Relaxed surfaces of LiGaZnSi3S3 (P2/m)

Miller indices refer to the conventional cell with roughly a = 60.3 Å, b = 3.8 Å, c = 6.3 Å, beta = 93.4°. A slab's termination, or an adsorbate's site, needn't be the most stable one. Unless it was free, the lattice is the bulk crystal's, which may come from another functional.

A (100) slab (8 Ga, 8 Li, 24 S, 24 Si and 8 Zn atoms), relaxed in r2SCAN+rVV10:
72
Lattice="3.7773 0 0 0 6.2875 0 0 0 72.0042" pbc="T T F"
S 0 1.343 7.141
Li 0 5.277 7.294
Ga 1.889 2.086 8.205
S 1.889 4.34 8.23
S 1.889 1.239 10.403
Zn 1.889 5.138 10.362
Zn 0 2.085 11.501
S 0 4.409 11.512
S 0 1.259 13.698
Zn 0 5.184 13.696
Zn 1.889 2.175 14.68
S 1.889 4.448 14.794
S 1.889 1.353 17
Li 1.889 5.19 16.994
Ga 0 2.081 18.148
S 0 4.36 18.202
S 0 1.209 20.241
Ga 0 5.201 20.299
Li 1.889 2.08 21.436
S 1.889 4.512 21.449
S 1.889 1.37 23.741
Li 1.889 5.236 23.78
Ga 0 1.961 24.96
S 0 4.309 25.011
Si 0 1.006 27.145
Si 0 4.939 27.094
Si 1.889 4.129 28.211
Si 1.889 1.776 28.27
Si 1.889 4.937 30.426
Si 1.889 1.001 30.473
Si 0 1.793 31.585
Si 0 4.145 31.554
Si 0 1.005 33.787
Si 0 4.94 33.768
Si 1.889 1.797 34.901
Si 1.889 4.15 34.895
Si 1.889 1.008 37.103
Si 1.889 4.943 37.109
Si 0 1.8 38.217
Si 0 4.152 38.236
Si 0 1.012 40.419
Si 0 4.948 40.45
Si 1.889 1.804 41.531
Si 1.889 4.155 41.578
Si 1.889 1.029 43.734
Si 1.889 4.963 43.793
Si 0 1.8 44.859
Si 0 4.154 44.91
Ga 0 0.844 47.044
S 0 4.783 46.993
Li 1.889 3.857 48.224
S 1.889 1.435 48.263
Li 1.889 0.725 50.568
S 1.889 4.581 50.555
Ga 0 3.892 51.705
S 0 1.596 51.763
S 0 4.733 53.802
Ga 0 0.724 53.856
S 1.889 1.452 55.005
Li 1.889 3.902 55.01
S 1.889 4.645 57.21
Zn 1.889 0.63 57.325
S 0 1.546 58.306
Zn 0 3.909 58.308
Zn 0 0.72 60.503
S 0 4.684 60.492
S 1.889 1.566 61.601
Zn 1.889 3.954 61.642
Ga 1.889 0.719 63.799
S 1.889 4.753 63.774
Li 0 3.816 64.71
S 0 1.462 64.863

A (011) slab (32 Ga, 32 Li, 96 S, 96 Si and 32 Zn atoms), relaxed in r2SCAN+rVV10 with the first 108 atoms held:
288
Lattice="7.3349 0 0 -2.9851 60.2088 0 0 0 27.0222" pbc="T T F"
S 1.163 57.644 11.213
S -2.56 58.6 11.208
Li 0.465 0.848 11.305
S 3.634 10.822 11.303
S -0.151 12.022 11.268
Ga 4.272 2.063 11.425
S -0.196 18.831 11.444
S 3.648 17.557 11.512
Si 3.331 24.293 11.522
Zn 0.551 7.496 11.555
Si -0.337 25.375 11.554
Zn 4.337 8.492 11.656
Si 3.335 30.922 11.722
Ga 0.571 14.106 11.764
Li 4.258 15.242 11.81
Si 0.344 20.904 11.83
Si -0.332 32.054 11.756
Si 3.996 22.079 11.856
Si 3.352 37.551 11.93
Si 0.345 27.576 12.029
Si -0.331 38.726 11.955
Li 3.09 44.388 11.976
Ga -0.557 45.524 12.022
Si 4.013 28.708 12.063
Zn 3.011 51.138 12.13
Si 0.35 34.255 12.232
Zn -0.538 52.134 12.231
Si 4.017 35.337 12.264
S 0.209 40.799 12.342
S 3.7 42.073 12.274
Ga 3.076 57.567 12.36
S 0.164 47.608 12.518
S 3.715 48.809 12.483
Li -0.452 58.783 12.481
S 2.573 1.03 12.578
S 6.185 1.986 12.573
S 0.123 54.307 12.693
S 3.82 55.381 12.742
S 2.578 7.48 12.773
S 6.285 8.56 12.829
S 2.538 14.015 12.944
Zn 6.868 4.1 13.046
Si 2.362 20.918 13.044
Zn 3.29 5.278 13.135
S 6.342 15.218 13.062
Si 6.013 21.985 13.065
Si 2.361 27.558 13.241
Li -0.413 10.749 13.277
Ga 3.285 11.909 13.33
Si -1.306 28.667 13.274
Si 2.366 34.189 13.441
Li -0.373 17.539 13.503
Ga 3.181 18.718 13.47
Si -0.63 24.187 13.547
Si -1.302 35.346 13.475
Li -1.559 41.995 13.519
Si 3.037 25.345 13.581
Ga 2.221 40.815 13.552
Si -0.626 30.867 13.748
Ga 2.118 47.624 13.692
Li -1.519 48.784 13.746
Si 3.042 31.976 13.782
Zn 2.113 54.255 13.887
Si -0.61 37.548 13.957
Si 3.041 38.616 13.979
S -0.939 44.316 13.961
Zn -1.465 55.434 13.976
S 2.865 45.519 14.079
S -0.882 50.973 14.193
S 2.825 52.053 14.25
S 1.583 4.152 14.28
S 5.28 5.227 14.329
S -0.782 57.548 14.449
S 2.83 58.504 14.444
Li 5.855 0.751 14.542
S 1.688 10.725 14.539
S 5.239 11.926 14.504
Ga 2.327 1.967 14.662
S 1.703 17.461 14.749
S 5.194 18.735 14.68
Zn 5.941 7.4 14.792
Si 1.386 24.196 14.759
Si 5.053 25.279 14.791
Zn 2.392 8.396 14.892
Ga 5.96 14.009 15
Li 2.313 15.146 15.046
Si 1.39 30.826 14.959
Si 5.058 31.958 14.993
Si 5.734 20.808 15.067
Si 2.051 21.982 15.092
Si 1.407 37.455 15.166
Si 5.059 38.63 15.192
Li 1.145 44.291 15.213
Si 5.734 27.48 15.266
Si 2.067 28.612 15.3
Ga 4.832 45.428 15.259
Zn 1.066 51.041 15.366
Si -1.595 34.158 15.468
Si 2.072 35.241 15.5
S 1.755 41.976 15.51
Zn -2.483 52.038 15.467
S -1.736 40.703 15.578
Ga 1.131 57.47 15.597
S 1.769 48.712 15.72
Li -2.397 58.686 15.717
S 0.628 0.934 15.814
S 4.24 1.889 15.809
S -1.781 47.511 15.754
S 2.258 20.648 6.644
Li 4.05 19.188 7.024
Si -0.33 38.223 7.1
Si -0.847 26.638 7.258
Li -2.079 43.53 7.43
S -0.284 45.302 7.433
S 3.08 51.202 7.448
Si -0.736 32.858 7.507
S 3.463 45.153 7.572
S -0.565 52.052 7.587
S 1.985 5.256 7.699
S 1.662 12.376 7.716
Li 3.332 48.914 7.666
S 5.581 4.358 7.754
Si 3.14 36.695 7.816
S 3.402 58.113 7.839
Si 2.75 24.287 7.995
Si 1.312 26.117 7.99
Si 2.914 30.554 8.035
S -0.282 58.267 7.966
S 5.36 10.894 8.085
Si 5.112 24.8 8.143
Li 2.568 0.458 8.209
S 5.394 17.753 8.238
Ga -0.967 40.118 8.219
Si 2.392 21.846 8.297
Si 5.244 30.927 8.371
Si 1.458 32.413 8.35
Si 5.355 37.127 8.541
Ga -2.035 46.135 8.538
Zn -0.153 54.006 8.491
Li 6.152 15.546 8.634
Si 1.6 38.366 8.61
Ga 6.217 2.537 8.664
Zn 2.362 7.132 8.714
Si 2.379 28.197 8.715
Si -1.272 28.614 8.715
Zn -2.5 51.638 8.705
S 2.246 40.496 8.825
Ga 1.537 45.573 8.809
Zn 1.334 51.48 8.756
Zn 1.574 57.175 8.755
Zn 6.137 8.998 8.876
Ga 2.436 13.854 8.942
Si 2.498 34.591 8.931
Si -1.182 34.881 8.943
Si 5.855 22.746 8.984
S -1.936 48.407 8.987
Ga -2.126 57.63 9.01
S 0.923 1.955 9.24
S -1.646 41.984 9.184
S 1.904 54.797 9.223
S 1.908 47.768 9.314
S 4.619 1.076 9.406
Zn 1.612 4.213 9.638
S 4.532 7.483 9.578
S 0.928 8.659 9.59
S -1.659 55.396 9.562
Li 1.564 10.988 9.672
S 4.525 14.137 9.731
Si 4.254 21.214 9.684
Zn 5.352 5.315 9.815
Si 0.617 22.232 9.832
Li 2.863 59.322 9.799
S 0.95 15.36 9.901
Ga 5.256 11.96 9.988
Si 4.311 27.735 9.982
Ga 5.071 18.849 10.112
Si 0.626 28.868 10.077
Si 1.408 24.428 10.219
Si 0.706 35.354 10.243
Li 1.586 17.61 10.328
Si 4.378 34.17 10.251
Li 0.662 41.993 10.257
Si 4.963 25.484 10.392
Si 1.371 31.084 10.444
Ga 4.052 40.668 10.36
Si 5.011 31.938 10.526
Ga 3.836 47.752 10.523
Li 0.127 48.848 10.474
Si 5.058 38.456 10.614
Zn 3.872 54.351 10.628
S 1.033 44.402 10.748
Si 1.306 37.563 10.762
S 4.806 45.598 10.801
Zn 0.354 55.539 10.855
S 1.034 51.028 10.951
S 4.714 52.182 10.951
S 3.594 4.23 11.066
S -0.007 5.264 11.097
S -1.925 54.27 15.926
S 1.809 55.303 15.956
S 0.689 7.352 16.071
S 4.369 8.506 16.071
Zn 5.049 3.995 16.167
S 0.597 13.936 16.221
S 4.37 15.132 16.274
Si 4.097 21.971 16.26
Zn 1.531 5.182 16.394
Si 0.345 21.078 16.408
Li 5.276 10.686 16.548
Ga 1.567 11.782 16.5
Si 0.392 27.596 16.496
Si 4.032 28.45 16.578
Si 0.44 34.05 16.63
Ga 1.351 18.866 16.663
Li 3.817 41.924 16.695
Li 4.741 17.541 16.765
Si 4.697 24.18 16.779
Si 1.025 25.364 16.772
Si 3.995 35.105 16.804
Si 4.777 30.666 16.946
Ga 0.332 40.685 16.91
Si 1.092 31.799 17.04
Ga 0.147 47.573 17.034
S 4.453 44.174 17.121
Li 2.54 0.211 17.223
Si 4.786 37.301 17.19
Zn 0.051 54.218 17.207
Si 1.149 38.319 17.338
S 0.878 45.396 17.291
Li 3.839 48.545 17.35
S 4.475 50.875 17.432
S 0.871 52.05 17.444
Zn 3.791 55.321 17.384
S 7.062 4.138 17.461
S 0.784 58.458 17.616
S 3.494 11.766 17.709
S 3.499 4.736 17.8
S -0.286 17.55 17.838
S -2.855 57.579 17.783
Ga 0.194 1.904 18.012
S 0.004 11.127 18.035
Si -0.452 36.787 18.038
Si -0.75 24.652 18.079
Si 2.905 24.942 18.091
Ga 2.967 45.68 18.08
Zn -0.734 50.536 18.146
Ga 3.866 13.961 18.214
S 3.157 19.038 18.197
Zn 3.829 2.359 18.267
Zn 0.568 7.895 18.317
Zn 4.069 8.054 18.266
Si -0.66 30.92 18.308
Si 3.024 31.336 18.307
Zn 3.04 52.402 18.308
Si 3.802 21.168 18.413
Li -0.749 43.988 18.388
Ga -0.814 56.997 18.358
Zn 5.556 5.528 18.531
Ga 0.103 13.399 18.484
Si 0.048 22.406 18.481
Si 3.945 27.121 18.672
Si 0.159 28.607 18.651
Si 3.011 37.688 18.725
Ga 6.37 19.416 18.803
S 0.009 41.78 18.785
Li 2.835 59.076 18.813
Si 0.29 34.733 18.88
S 0.043 48.639 18.937
Si 2.489 28.98 18.987
Si 4.091 33.417 19.032
Si 2.653 35.247 19.027
S 5.685 1.267 19.057
S 2.001 1.421 19.184
Si 2.263 22.839 19.206
S 3.741 47.158 19.306
S 3.418 54.277 19.323
S -0.178 55.176 19.268
S 5.968 7.482 19.436
Li 2.071 10.62 19.356
S 1.94 14.381 19.45
Si -1.196 26.675 19.515
S 2.323 8.331 19.575
S 5.687 14.232 19.59
Li 0.147 16.004 19.592
Si -1.085 32.896 19.765
Si 5.733 21.31 19.922
Li 1.353 40.346 19.998
S 3.145 38.886 20.378

A (51-2) slab (40 Ga, 40 Li, 120 S, 120 Si and 40 Zn atoms), relaxed in r2SCAN+rVV10 with the first 131 atoms held:
360
Lattice="9.8288 0 0 2.9132 60.9126 0 0 0 26.0008" pbc="T T F"
Li 3.25 1.708 10.846
S 9.063 46.984 10.84
Li 11.992 50.287 10.897
S 6.262 5.163 10.981
Zn 6.866 9.484 11.039
S 9.716 13.031 10.963
Si 3.708 23.233 11.027
Si 5.745 38.95 11.047
Ga 8.583 42.235 10.998
Si 6.674 26.574 11.124
S 2.638 52.55 11.12
Zn 5.599 55.876 11.213
S 6.134 60.187 11.19
S 1.32 2.968 11.289
Ga 10.255 15.203 11.279
S 3.448 18.709 11.418
Si 7.183 28.856 11.386
Si 10.649 36.715 11.385
S 7.52 50.356 11.424
Si 10.14 32.244 11.465
Si 3.775 40.144 11.454
Zn 1.829 5.164 11.566
Ga 5.355 13.083 11.628
S 4.178 42.278 11.611
Li 7.054 45.889 11.556
Zn 10.546 53.738 11.587
S 4.827 8.595 11.687
Si 2.266 26.697 11.72
S 8.362 16.445 11.772
Si 1.763 22.216 11.809
Si 5.225 30.062 11.805
S 11.04 55.989 11.836
Li 2.133 43.57 11.91
Ga 4.14 59.287 11.895
Ga 6.817 3.118 11.975
S 9.747 6.416 12.034
Li 8.824 18.835 11.96
Si 5.732 32.343 12.065
Si 8.691 35.708 12.15
Si 9.195 40.188 12.061
S 2.595 45.96 12.098
Ga 5.603 49.322 12.242
S 6.13 53.81 12.183
Zn 10.24 8.667 12.283
Li 3.903 16.516 12.314
S 6.779 20.127 12.259
Zn 9.128 57.241 12.304
S 3.438 12.049 12.446
Si 7.182 22.261 12.416
Si 10.646 30.161 12.405
Si 10.137 25.69 12.485
Si 3.775 33.549 12.484
S 7.509 43.696 12.452
Ga 10.532 47.202 12.591
S 9.638 59.437 12.581
S 4.824 2.218 12.68
Zn 5.359 6.529 12.657
S 8.32 9.855 12.75
Si 4.283 35.831 12.746
Si 5.213 23.455 12.823
Si 7.25 39.172 12.843
Zn 4.092 52.921 12.831
Ga 2.374 20.17 12.872
S 11.07 49.374 12.907
S 4.695 57.242 12.889
Li 8.795 12.118 12.973
S 1.894 15.421 13.03
Li 7.707 60.696 13.024
Si 5.73 25.74 13.094
Si 9.196 33.626 13.088
Li 0.347 2.082 13.233
Si 8.687 29.153 13.169
Si 2.324 37.038 13.163
S 6.16 47.357 13.227
Li 9.089 50.66 13.284
S 3.359 5.536 13.368
Zn 3.962 9.857 13.427
S 6.813 13.404 13.35
Si 10.633 23.606 13.414
Si 2.841 39.323 13.435
Ga 5.68 42.608 13.385
Si 3.771 26.947 13.511
S 9.563 52.923 13.508
Zn 2.696 56.249 13.601
S 3.23 60.56 13.578
S 8.245 3.341 13.677
Ga 7.351 15.576 13.666
S 10.374 19.082 13.806
Si 4.279 29.229 13.773
Si 7.746 37.088 13.772
Si 10.701 40.518 13.841
S 4.617 50.729 13.812
Si 7.237 32.617 13.852
Li 4.151 46.262 13.943
Zn 8.755 5.537 13.954
Ga 2.452 13.456 14.015
S 11.104 42.651 13.998
Zn 7.643 54.111 13.975
S 1.924 8.968 14.075
Si 9.192 27.07 14.108
S 5.459 16.818 14.159
Si 8.688 22.59 14.196
Si 2.322 30.435 14.192
S 8.136 56.362 14.223
Li 5.921 19.208 14.347
Li 9.059 43.943 14.297
Ga 11.066 59.66 14.282
Ga 3.914 3.492 14.363
S 6.843 6.789 14.421
Si 6.291 40.562 14.449
Si 2.829 32.716 14.453
Si 5.788 36.081 14.537
S 9.521 46.333 14.486
S 3.876 20.5 14.647
Ga 2.699 49.695 14.63
S 3.227 54.184 14.57
Zn 7.337 9.04 14.67
Li 1 16.889 14.702
Zn 6.225 57.614 14.691
S 10.363 12.422 14.833
Si 4.279 22.634 14.804
Si 7.743 30.534 14.792
S 4.606 44.069 14.839
Si 7.234 26.063 14.872
Si 10.7 33.922 14.872
Zn 2.455 6.902 15.044
Ga 7.628 47.575 14.979
S 6.735 59.81 14.968
S 1.92 2.591 15.067
S 5.416 10.228 15.137
Si 11.209 36.204 15.134
Ga 10.975 48.212 6.998
S 7.89 55.807 7.049
Si 2.003 28.951 7.203
Si 5.57 34.946 7.154
Li 7.699 43.073 7.247
S 6.009 5.597 7.267
Li 4.727 18.697 7.321
Si 9.441 32.41 7.313
Si 4.838 40.046 7.258
S 8.387 45.209 7.344
S 2.616 19.611 7.372
S 11.651 53.108 7.427
Si 6.954 25.214 7.494
S 8.994 11.383 7.665
Li 10.255 13.522 7.668
Si 10.743 22.745 7.745
Si 1.575 31.151 7.743
S 3.866 42.039 7.737
S 5.68 58.601 7.682
S 4.241 9.136 7.794
Zn 5.902 7.695 7.927
S 0.612 1.364 8.024
Zn 9.914 54.609 7.957
Zn 5.883 56.349 8.008
S 11.045 56.632 7.973
Ga 2.287 2.834 8.101
S 8.021 14.705 8.11
Si 2.856 21.527 8.095
S 7.169 48.579 8.089
Li 4.723 11.376 8.242
Si 4.375 28.538 8.221
Si 6.006 30.283 8.155
Si 7.777 35.844 8.198
S 2.791 12.858 8.322
Si 5.388 32.65 8.261
Si 9.761 34.513 8.276
S 2.37 46.491 8.27
Ga 8.985 57.34 8.29
Li 6.186 1.073 8.39
Si 3.672 38.403 8.385
Ga 6.943 46.404 8.396
Li 3.943 59.921 8.428
Zn 1.401 5.106 8.518
S 9.038 4.716 8.55
Ga 7.631 20.559 8.605
Si 6.788 22.903 8.598
Si 9.216 26.146 8.571
Si 8.354 38.158 8.597
S 5.529 52.241 8.557
Si 1.324 24.828 8.682
Li 5.317 49.967 8.681
S 8.944 59.594 8.709
S 4.35 2.516 8.805
Si 10.052 28.445 8.829
Si 3.958 36.093 8.764
Zn 10.388 51.904 8.8
S 6.379 18.638 8.933
Zn 4.905 4.802 9.043
Zn 9.503 9.69 8.968
Si 6.543 39.658 8.956
Li 10.129 45.586 9.028
Zn 3.554 53.267 9.038
Si 5.311 26.358 9.105
Si 3.285 31.964 9.09
Ga 2.054 41.723 9.054
S 7.259 41.732 9.134
S 10.484 49.72 9.145
Ga 8.137 12.811 9.195
S 7.759 8.208 9.316
Si 8.057 29.784 9.338
Ga 3.126 14.648 9.431
S 1.442 16.114 9.417
Si 4.753 21.971 9.406
S 4.254 55.535 9.393
Li 1.88 18.485 9.513
Li 5.214 43.099 9.529
Ga 6.893 58.959 9.509
Si 8.731 32.051 9.604
Si 1.756 35.343 9.641
Ga 9.528 2.719 9.661
S 2.976 6.085 9.718
Zn 3.377 8.455 9.745
Li 7.096 16.084 9.702
S 9.546 19.924 9.715
Si 2.15 39.495 9.753
S 5.457 45.5 9.806
S 9.015 53.416 9.832
Ga 8.499 48.98 9.897
Si 10.171 22.003 9.951
Si 3.251 25.358 10.005
S 10.493 43.244 9.956
Zn 12.183 56.807 9.951
S 6.276 11.685 10.102
Si 3.677 29.84 10.066
Si 6.709 33.126 10.136
Ga 3.511 46.827 10.134
Zn 8.282 6.144 10.238
S 12.564 59.055 10.2
S 7.607 1.736 10.334
Zn 6.857 52.586 10.318
S 1.408 9.48 10.377
Li 1.889 11.805 10.397
Si 7.153 35.421 10.414
Si 9.886 38.667 10.395
S 7.667 56.939 10.446
Ga 5.195 19.888 10.539
Si 8.155 23.107 10.491
S 4.16 48.976 10.515
Li 10.529 60.14 10.566
S 4.923 15.123 10.652
Si 8.643 25.381 10.727
Si 2.266 33.303 10.701
Si 1.677 28.746 10.757
Si 5.19 36.663 10.758
Si 2.28 23.785 15.233
Si 4.366 39.421 15.231
Zn 11.037 53.309 15.153
S 11.586 57.623 15.239
Ga 9.261 20.577 15.319
Li 1.769 0.077 15.384
Li 5.852 12.55 15.353
S 8.187 49.759 15.351
S 8.77 15.769 15.472
Si 2.811 26.071 15.45
Si 5.768 29.499 15.534
Si 6.46 34.067 15.53
Si 9.244 37.41 15.51
S 3.113 47.644 15.613
Li 7.258 2.529 15.678
S 0.444 5.851 15.787
S 3.872 13.778 15.761
Si 10.713 27.368 15.847
Si 9.728 39.676 15.761
Ga 2.869 42.894 15.779
Li 6.165 50.959 15.816
S 7.245 0.086 15.862
Zn 1.348 10.366 15.853
Si 7.987 24.108 15.883
S 6.51 53.288 15.885
Zn 9.504 56.766 16.05
Ga 4.572 15.938 16.117
S 5.204 3.879 16.223
Si 11.183 29.677 16.187
S 11.672 51.09 16.158
S 9.053 9.37 16.285
S 7.313 19.536 16.278
Si 4.514 32.943 16.295
Si 4.792 37.331 16.285
Si 7.727 40.782 16.306
Zn 5.846 6.176 16.354
Ga 9.295 13.749 16.405
S 2.674 17.215 16.41
Si 5.89 23.276 16.51
S 8.334 42.857 16.547
Si 6.273 27.443 16.553
Li 10.787 46.606 16.644
Zn 4.526 54.48 16.59
S 5.275 56.694 16.646
Zn 3.554 58.063 16.607
Ga 8.298 59.895 16.646
Si 9.058 30.718 16.71
Ga 0.755 3.695 16.837
Si 3.32 40.754 16.805
Li 6.089 44.199 16.849
S 6.615 46.596 16.81
Ga 4.911 48.072 16.819
S 10.092 54.644 16.815
S 3.798 7.145 16.861
Zn 8.924 7.233 16.945
Si 9.942 32.945 16.95
Zn 4.401 9.467 17.096
Si 8.229 34.518 17.076
Ga 9.795 50.03 17.105
Zn 8.31 53.246 17.147
S 7.401 12.727 17.199
Ga 5.892 21.027 17.199
Si 2.635 36.469 17.156
S 10.354 21.138 17.272
Si 1.377 23.12 17.297
Si 5.126 30.852 17.318
S 11.584 44.134 17.345
Li 3.625 2.286 17.351
Li 7.862 17.305 17.367
Si 4.124 26.608 17.361
S 8.607 3.12 17.493
Zn 7.561 10.515 17.487
S 3.584 60.12 17.52
Zn 3.539 5.047 17.578
Li 2.673 12.833 17.591
Si 2.936 34.092 17.583
Si 6.721 37.966 17.557
Si 11.085 39.931 17.643
Ga 10.314 42.305 17.634
Li 8.708 0.784 17.658
S 2.545 10.525 17.741
Si 8.722 36.727 17.722
S 8.677 57.988 17.711
Ga 1.147 16.33 17.805
Li 1.987 19.22 17.826
Si 4.349 24.324 17.9
Si 9.353 24.519 17.884
Si 7.98 28.38 17.924
S 5.466 49.799 17.942
Li 3.649 51.298 17.927
S 5.801 16.148 17.959
Si 9.897 26.93 18.002
Si 2.82 30.411 18.003
Zn 5.627 60.384 18.092
S 7.064 7.024 18.248
S 0.782 14.177 18.211
Si 2.29 28.094 18.205
Si 5.152 41.266 18.179
S 9.943 48.159 18.199
Zn 11.268 53.232 18.222
S 4.624 0.387 18.329
Li 7.588 48.386 18.289
S 4.076 20.742 18.518
Si 7.113 40.036 18.485
S 3.6 53.539 18.49
S 2.164 3.751 18.614
S 6.279 8.972 18.608
S 9.857 17.928 18.647
Si 7.435 30.571 18.571
S 9.382 51.811 18.55
Si 1.673 32.529 18.724
Si 10.921 37.658 18.792
S 5.281 43.135 18.894
Si 3.121 22.71 18.957
Ga 6.765 14.383 19.289
